Relaxed structures from a DFT study of La in place of Zr paired with a vacancy of O at the 180° domain wall on (100) in polar orthorhombic (Pca21) ZrO2

They can include metastable forms and reference structures, such as a clean host or a free molecule. Learned potentials proposed many of the starting structures, and made any amorphous part.

The defect with the wall at one place (LaO127Zr63, charge +1), relaxed in r2SCAN+rVV10:
191
Lattice="5.0826 5.0604 0 -5.0826 5.0604 0 0.0006 -0.3005 42.2086" pbc="T T T"
O -1.299 3.89 0.129
O 3.784 3.89 0.129
O -3.864 6.163 0.453
O 1.219 6.163 0.452
Zr -0.182 2.46 1.17
Zr -0.182 7.52 1.17
Zr -2.687 4.832 1.458
Zr 2.396 4.832 1.458
O -1.029 5.921 2.114
O 4.054 5.921 2.114
O 1.127 3.466 2.482
O 1.127 8.526 2.482
O -1.421 8.549 2.75
O -1.421 3.489 2.75
O -3.499 5.88 3.179
O 1.584 5.88 3.179
Zr -0.16 4.84 3.791
Zr -0.16 9.9 3.791
Zr 2.4 2.452 4.095
Zr 2.4 7.512 4.095
O -0.891 1.452 4.687
O -0.891 6.512 4.687
O 1.147 3.831 5.133
O 1.147 8.892 5.133
O -1.396 3.834 5.371
O 3.687 3.835 5.37
O -3.409 6.512 5.856
O 1.674 6.512 5.856
Zr -0.129 2.475 6.419
Zr -0.129 7.536 6.419
Zr -2.659 4.837 6.732
Zr 2.423 4.837 6.732
O -0.839 5.839 7.295
O 4.244 5.839 7.296
O 1.169 3.468 7.784
O 1.169 8.528 7.785
O -1.371 3.466 7.998
O -1.372 8.526 7.996
O -3.364 5.841 8.507
O 1.719 5.841 8.507
Zr -0.104 4.837 9.045
Zr -0.104 9.897 9.045
Zr 2.443 2.474 9.364
Zr 2.443 7.534 9.365
O -0.806 1.477 9.923
O -0.806 6.538 9.922
O -3.894 3.849 10.426
O 1.189 3.848 10.423
O -1.352 3.849 10.629
O 3.731 3.852 10.625
O -3.337 6.539 11.148
O 1.745 6.541 11.147
Zr -0.082 2.481 11.674
Zr -0.083 7.542 11.672
Zr -2.619 4.841 11.995
Zr 2.463 4.842 11.992
O -0.787 0.784 12.56
O -0.785 5.84 12.553
O 1.208 3.473 13.055
O 1.208 8.531 13.064
O -1.329 3.473 13.27
O -1.332 8.529 13.255
O -3.32 5.841 13.78
O 1.764 5.842 13.779
Zr -0.062 4.847 14.303
Zr -0.064 9.901 14.303
Zr 2.479 2.48 14.615
Zr 2.479 7.543 14.627
O -0.773 1.473 15.21
O -0.779 6.541 15.187
O 1.222 3.845 15.68
O -3.854 3.859 15.702
O -1.315 3.843 15.921
O 3.772 3.862 15.886
O -3.313 6.536 16.41
O 1.762 6.542 16.392
Zr -0.038 2.486 16.939
Zr -0.05 7.542 16.93
Zr 2.488 4.853 17.231
Zr -2.58 4.852 17.267
O -0.764 5.845 17.813
O -0.811 0.832 17.883
O 1.242 3.509 18.292
O 1.247 8.538 18.348
O -1.305 8.501 18.5
O -1.273 3.497 18.613
O -3.397 5.897 19.005
O 1.781 5.887 18.996
Zr -0.053 9.903 19.538
Zr 0.014 4.885 19.585
Zr -2.54 2.508 19.925
Zr 2.443 2.48 19.853
O -1.022 6.343 20.469
O -0.721 1.418 20.693
O 1.159 3.749 20.954
O 3.715 3.918 21.015
O -3.757 3.961 20.951
O -1.29 3.795 21.364
O 1.672 6.389 21.453
O -3.228 6.643 21.853
La -0.086 7.52 22.288
Zr -0.01 2.439 22.405
Zr 2.543 4.865 22.356
Zr -2.517 4.865 22.542
O 3.476 6.351 23.347
O 1.191 4.116 23.689
O -1.15 6.046 23.702
O -3.717 3.694 23.797
O 3.743 3.731 23.93
O -1.201 3.561 23.957
O 0.953 1.318 24.22
Zr 2.545 2.426 24.989
Zr -2.402 2.438 25.08
Zr 0.039 9.845 25.221
Zr -0.159 4.784 25.255
O 3.385 5.807 25.854
O -1.853 5.835 25.981
O 1.26 3.414 26.302
O 1.299 8.509 26.328
O -1.251 3.474 26.54
O -1.25 8.491 26.525
O 0.858 5.97 26.661
O 0.728 0.744 26.987
Zr 2.578 4.789 27.561
Zr -2.562 4.831 27.667
Zr 0.042 2.413 27.925
Zr 0.04 7.504 27.893
O 3.29 6.495 28.414
O -1.74 6.49 28.472
O 1.284 3.816 28.915
O -3.817 3.786 28.97
O 3.836 3.816 29.129
O -1.256 3.787 29.158
O 0.793 6.427 29.54
O 0.802 1.403 29.611
Zr -2.504 2.418 30.223
Zr 2.601 2.449 30.227
Zr 0.039 4.79 30.54
Zr 0.045 9.852 30.553
O -1.765 5.809 31.063
O 3.318 5.797 31.052
O 1.307 3.423 31.564
O 1.307 8.471 31.571
O -1.231 3.43 31.779
O -1.228 8.493 31.774
O 0.786 5.816 32.238
O 0.778 0.742 32.262
Zr -2.48 4.798 32.856
Zr 2.598 4.801 32.856
Zr 0.062 2.434 33.173
Zr 0.065 7.494 33.178
O -1.751 6.489 33.691
O 3.327 6.491 33.687
O -3.754 3.812 34.203
O 1.327 3.813 34.196
O -1.211 3.8 34.416
O 3.871 3.802 34.413
O 0.802 1.431 34.892
O 0.806 6.486 34.885
Zr -2.464 2.439 35.49
Zr 2.617 2.438 35.489
Zr -4.998 4.801 35.801
Zr 0.084 4.8 35.802
O -1.716 5.822 36.337
O 3.366 5.821 36.336
O 1.35 3.436 36.828
O 1.35 8.495 36.828
O -1.192 3.447 37.066
O -1.192 8.507 37.065
O 0.851 0.765 37.5
O 0.851 5.827 37.498
Zr -2.445 4.822 38.127
Zr 2.638 4.822 38.126
Zr 0.115 2.431 38.43
Zr 0.114 7.492 38.43
O -1.629 1.395 39.01
O -1.629 6.456 39.01
O 1.374 3.787 39.45
O -3.709 3.787 39.45
O -1.173 3.805 39.718
O 3.91 3.806 39.718
O 0.99 1.347 40.07
O 0.99 6.407 40.069
Zr -2.444 2.443 40.763
Zr 2.639 2.443 40.763
Zr -4.944 4.816 41.051
Zr 0.139 4.816 41.051
O -1.255 1.117 41.732
O -1.255 6.177 41.732
O 1.255 3.384 42.071
O 1.254 8.444 42.071

The defect with the wall at one place (LaO127Zr63, charge +1), relaxed in r2SCAN+rVV10:
191
Lattice="5.0826 5.0604 0 -5.0826 5.0604 0 0.0006 -0.3005 42.2086" pbc="T T T"
O -1.313 3.863 0.128
O 3.77 3.863 0.128
O -3.877 6.131 0.454
O 1.205 6.131 0.454
Zr -0.202 2.423 1.171
Zr -0.202 7.484 1.171
Zr -2.704 4.792 1.464
Zr 2.378 4.792 1.464
O -1.042 5.879 2.114
O 4.041 5.879 2.114
O 1.114 3.417 2.482
O 1.114 8.477 2.482
O -1.436 8.504 2.75
O -1.435 3.444 2.75
O -3.511 5.829 3.183
O 1.571 5.829 3.183
Zr -0.169 4.784 3.796
Zr -0.169 9.844 3.796
Zr 2.393 2.396 4.1
Zr 2.393 7.457 4.1
O -0.9 1.394 4.689
O -0.9 6.454 4.689
O 1.139 3.77 5.135
O 1.139 8.831 5.135
O -1.401 3.772 5.373
O 3.681 3.772 5.373
O -3.412 6.448 5.858
O 1.671 6.448 5.858
Zr -0.133 2.407 6.425
Zr -0.133 7.467 6.425
Zr -2.663 4.771 6.739
Zr 2.42 4.771 6.739
O -0.837 5.766 7.298
O 4.245 5.767 7.299
O 1.169 3.393 7.787
O 1.17 8.453 7.787
O -1.373 3.392 8.001
O -1.373 8.452 8
O -3.363 5.764 8.512
O 1.72 5.764 8.513
Zr -0.1 4.753 9.053
Zr -0.101 9.814 9.052
Zr 2.448 2.394 9.372
Zr 2.449 7.454 9.373
O -0.8 1.394 9.926
O -0.801 6.455 9.925
O 1.193 3.761 10.43
O 1.194 8.821 10.431
O -1.345 3.761 10.633
O 3.737 3.763 10.63
O -3.325 6.45 11.154
O 1.758 6.45 11.155
Zr -0.074 2.386 11.682
Zr -0.075 7.447 11.68
Zr -2.609 4.748 12.004
Zr 2.473 4.748 12.002
O -0.769 0.681 12.561
O -0.764 5.736 12.555
O 1.22 3.371 13.066
O 1.221 8.428 13.069
O -1.321 3.368 13.269
O -1.321 8.426 13.257
O -3.298 5.735 13.791
O 1.785 5.733 13.798
Zr -0.047 4.736 14.312
Zr -0.046 9.788 14.309
Zr -2.583 7.438 14.629
Zr 2.5 7.435 14.635
O -0.738 1.372 15.197
O -0.744 6.443 15.183
O -3.839 3.739 15.706
O 1.241 3.739 15.699
O -1.295 3.728 15.909
O 3.783 3.759 15.889
O -3.277 6.426 16.422
O 1.823 6.437 16.442
Zr -0.018 2.362 16.932
Zr -0.025 7.42 16.945
Zr -2.557 4.722 17.268
Zr 2.522 4.734 17.26
O -0.681 5.677 17.784
O -0.748 0.681 17.853
O 1.265 3.374 18.316
O 1.271 8.409 18.349
O -1.277 8.377 18.476
O -1.277 3.347 18.591
O -3.284 5.737 19.022
O 1.856 5.728 19.159
Zr 0.006 9.774 19.539
Zr 0.009 4.694 19.586
Zr 2.506 2.366 19.84
Zr -2.461 2.362 19.975
O -0.832 6.301 20.375
O -0.578 1.404 20.531
O 1.249 3.686 20.992
O -3.726 3.795 20.964
O 3.771 3.794 20.987
O -1.227 3.705 21.372
O -3.098 6.504 21.773
O 2.05 6.437 21.89
La -0.059 7.33 22.293
Zr 0.081 2.283 22.374
Zr 2.63 4.645 22.419
Zr -2.567 4.714 22.556
O 4.349 5.575 23.066
O -0.986 5.628 23.549
O 1.207 3.868 23.73
O 1.328 8.595 23.858
O -1.217 3.074 24.033
O -1.367 8.445 23.98
O 1.288 1.112 24.175
Zr 5.01 4.841 25.008
Zr 2.425 2.418 25.158
Zr -0.253 4.624 25.167
Zr 2.399 7.497 25.315
O 3.229 5.712 25.591
O -1.745 5.844 25.982
O 1.156 3.507 26.369
O 1.159 8.671 26.403
O 0.89 6.111 26.505
O -1.39 3.47 26.581
O -1.34 8.56 26.584
O 0.722 0.931 26.827
Zr 2.504 4.837 27.539
Zr -2.66 4.921 27.65
Zr -0.007 2.47 27.937
Zr -0.029 7.552 27.867
O 3.246 6.532 28.335
O -1.804 6.549 28.463
O 1.25 3.861 28.926
O -3.866 3.822 28.966
O 3.793 3.854 29.146
O -1.31 3.83 29.162
O 0.756 6.446 29.49
O 0.77 1.41 29.563
Zr -2.558 2.456 30.203
Zr 2.564 2.49 30.228
Zr -0.004 4.825 30.535
Zr 0.005 9.876 30.547
O 3.28 5.84 31.026
O -1.796 5.851 31.058
O 1.262 3.447 31.556
O 1.268 8.491 31.561
O -1.271 3.462 31.775
O -1.266 8.53 31.778
O 0.749 0.772 32.245
O 0.757 5.848 32.221
Zr -2.516 4.822 32.85
Zr 2.559 4.83 32.85
Zr 0.027 2.459 33.166
Zr 0.03 7.518 33.178
O -1.778 6.504 33.687
O 3.299 6.508 33.677
O -3.785 3.829 34.194
O 1.296 3.832 34.187
O -1.243 3.815 34.413
O 3.838 3.817 34.412
O 0.772 1.445 34.88
O 0.779 6.497 34.874
Zr -2.491 2.449 35.489
Zr 2.589 2.447 35.487
Zr -5.025 4.813 35.798
Zr 0.057 4.81 35.8
O -1.741 5.831 36.333
O 3.341 5.831 36.331
O 1.323 3.441 36.822
O 1.323 8.5 36.822
O -1.216 3.453 37.064
O -1.216 8.514 37.063
O 0.831 0.77 37.491
O 0.831 5.831 37.489
Zr -2.47 4.821 38.127
Zr 2.613 4.821 38.127
Zr 0.093 2.43 38.429
Zr 0.092 7.491 38.429
O -1.646 1.391 39.002
O -1.646 6.451 39.003
O -3.726 3.775 39.448
O 1.357 3.775 39.447
O -1.191 3.798 39.717
O 3.891 3.798 39.717
O 0.974 1.331 40.064
O 0.974 6.391 40.063
Zr -2.458 2.426 40.762
Zr 2.625 2.426 40.762
Zr -4.955 4.796 41.054
Zr 0.127 4.796 41.054
O -1.27 1.094 41.726
O -1.27 6.155 41.726
O 1.238 3.354 42.07
O 1.238 8.414 42.07

The defect with the wall at one place (LaO127Zr63, charge +1), relaxed in r2SCAN+rVV10:
191
Lattice="5.0826 5.0604 0 -5.0826 5.0604 0 0.0006 -0.3005 42.2086" pbc="T T T"
O -1.331 3.936 0.123
O 3.752 3.936 0.123
O -3.892 6.209 0.44
O 1.191 6.209 0.44
Zr -0.213 2.503 1.166
Zr -0.213 7.564 1.166
Zr -2.716 4.876 1.456
Zr 2.366 4.876 1.456
O -1.055 5.962 2.108
O 4.027 5.962 2.108
O 1.102 3.503 2.472
O 1.102 8.564 2.473
O -1.446 3.53 2.748
O -1.446 8.59 2.748
O -3.524 5.918 3.174
O 1.558 5.918 3.174
Zr -0.179 4.871 3.793
Zr 4.903 4.871 3.793
Zr 2.384 2.483 4.098
Zr 2.384 7.543 4.098
O -0.91 1.481 4.687
O -0.909 6.542 4.687
O 1.131 3.86 5.129
O 1.131 8.92 5.129
O -1.41 3.861 5.374
O 3.673 3.861 5.374
O -3.422 6.537 5.856
O 1.661 6.537 5.856
Zr -0.139 2.501 6.426
Zr -0.139 7.562 6.426
Zr -2.668 4.865 6.74
Zr 2.415 4.865 6.74
O -0.846 0.804 7.301
O -0.846 5.864 7.3
O 1.164 3.491 7.785
O 1.164 8.551 7.786
O -1.377 3.49 8.005
O -1.377 8.55 8.004
O -3.369 5.864 8.513
O 1.714 5.864 8.514
Zr -0.104 4.853 9.057
Zr -0.104 9.914 9.057
Zr 2.446 2.491 9.377
Zr 2.446 7.552 9.378
O -0.804 1.493 9.932
O -0.804 6.554 9.931
O -3.891 3.863 10.434
O 1.192 3.862 10.431
O -1.347 3.862 10.641
O 3.736 3.864 10.638
O -3.329 6.551 11.159
O 1.753 6.552 11.16
Zr -0.074 2.493 11.691
Zr -0.075 7.553 11.689
Zr -2.609 4.854 12.013
Zr 2.474 4.855 12.011
O -0.771 0.79 12.572
O -0.769 5.847 12.565
O 1.221 3.481 13.069
O 1.221 8.537 13.077
O -1.318 3.478 13.282
O -1.319 8.538 13.27
O -3.3 5.847 13.799
O 1.785 5.847 13.804
Zr -0.044 4.847 14.324
Zr -0.044 9.901 14.322
Zr -2.581 2.485 14.649
Zr 2.504 2.485 14.641
O -0.744 1.478 15.218
O -0.74 6.555 15.197
O -3.834 3.854 15.721
O 1.248 3.85 15.699
O -1.291 3.845 15.925
O 3.791 3.867 15.908
O -3.274 6.534 16.433
O 1.815 6.551 16.451
Zr -0.01 2.483 16.95
Zr -0.021 7.539 16.962
Zr -2.554 4.837 17.286
Zr 2.536 4.858 17.275
O -0.701 5.81 17.807
O -0.736 0.81 17.888
O 1.282 3.496 18.306
O 1.277 8.526 18.377
O -1.261 8.514 18.51
O -1.259 3.457 18.608
O -3.291 5.856 19.046
O 1.869 5.852 19.144
Zr 0.022 4.816 19.592
Zr 0.004 9.9 19.579
Zr 2.533 2.47 19.858
Zr -2.496 2.497 19.986
O -0.788 6.44 20.408
O -0.628 1.469 20.663
O 1.266 3.775 20.94
O -3.749 3.922 21.004
O 3.805 3.896 21.059
O -1.208 3.883 21.341
O -3.095 6.609 21.77
O 1.964 6.594 21.804
Zr 0.12 2.465 22.407
Zr 2.642 4.844 22.395
La -0.097 7.411 22.379
Zr -2.551 4.804 22.561
O -1.062 0.915 23.396
O 1.071 4.233 23.5
O -1.233 3.411 23.915
O -3.769 3.735 23.86
O -1.297 5.974 23.852
O 3.643 3.611 24.019
O 1.199 1.396 24.137
Zr -0.064 -0.051 25.021
Zr -0.103 4.789 25.132
Zr -2.438 7.359 25.247
Zr -2.531 2.555 25.263
O 1.513 5.943 25.862
O -1.055 1.368 26.069
O 1.141 3.484 26.275
O -1.006 6.329 26.323
O 1.158 8.561 26.444
O -1.384 3.799 26.525
O 3.709 3.841 26.56
O -3.783 6.076 26.691
Zr 2.385 4.945 27.566
Zr -0.039 2.376 27.721
Zr -2.594 4.897 27.773
Zr -0.19 7.673 27.87
O 3.218 6.578 28.4
O -1.824 6.569 28.596
O 1.236 3.831 28.848
O -3.863 3.864 29.004
O 3.774 3.873 29.149
O -1.272 3.796 29.16
O 0.786 6.399 29.269
O 0.719 1.4 29.437
Zr -2.56 2.483 30.195
Zr 2.485 2.514 30.23
Zr -0.012 -0.196 30.541
Zr -0.028 4.871 30.471
O 3.267 5.872 31.026
O -1.808 5.88 31.057
O 1.201 3.521 31.524
O 1.228 8.537 31.553
O -1.307 3.501 31.76
O -1.317 8.569 31.771
O 0.753 5.936 32.136
O 0.762 0.863 32.185
Zr -2.535 4.865 32.833
Zr 2.521 4.886 32.83
Zr -0.006 2.513 33.149
Zr -0.001 7.569 33.154
O -1.791 6.542 33.68
O 3.285 6.55 33.665
O -3.821 3.883 34.174
O 1.26 3.882 34.159
O -1.274 3.862 34.401
O 3.805 3.865 34.401
O 0.769 6.534 34.834
O 0.753 1.49 34.851
Zr -2.522 2.5 35.474
Zr 2.56 2.498 35.469
Zr 0.028 -0.194 35.781
Zr 0.029 4.866 35.785
O -1.757 5.894 36.323
O 3.322 5.893 36.319
O 1.296 3.502 36.8
O 1.295 8.558 36.803
O -1.243 3.514 37.054
O -1.243 8.574 37.054
O 0.812 0.833 37.47
O 0.812 5.897 37.466
Zr -2.495 4.883 38.117
Zr 2.588 4.883 38.115
Zr 0.068 2.489 38.416
Zr 0.067 7.552 38.417
O -1.665 1.448 38.994
O -1.664 6.508 38.996
O -3.75 3.837 39.432
O 1.333 3.837 39.43
O -1.214 3.858 39.71
O 3.868 3.859 39.71
O 0.956 1.393 40.048
O 0.957 6.452 40.047
Zr -2.481 2.49 40.756
Zr 2.602 2.491 40.756
Zr -4.978 4.865 41.044
Zr 0.104 4.865 41.043
O -1.286 1.167 41.719
O -1.285 6.227 41.719
O 1.221 3.431 42.057
O 1.221 8.491 42.058
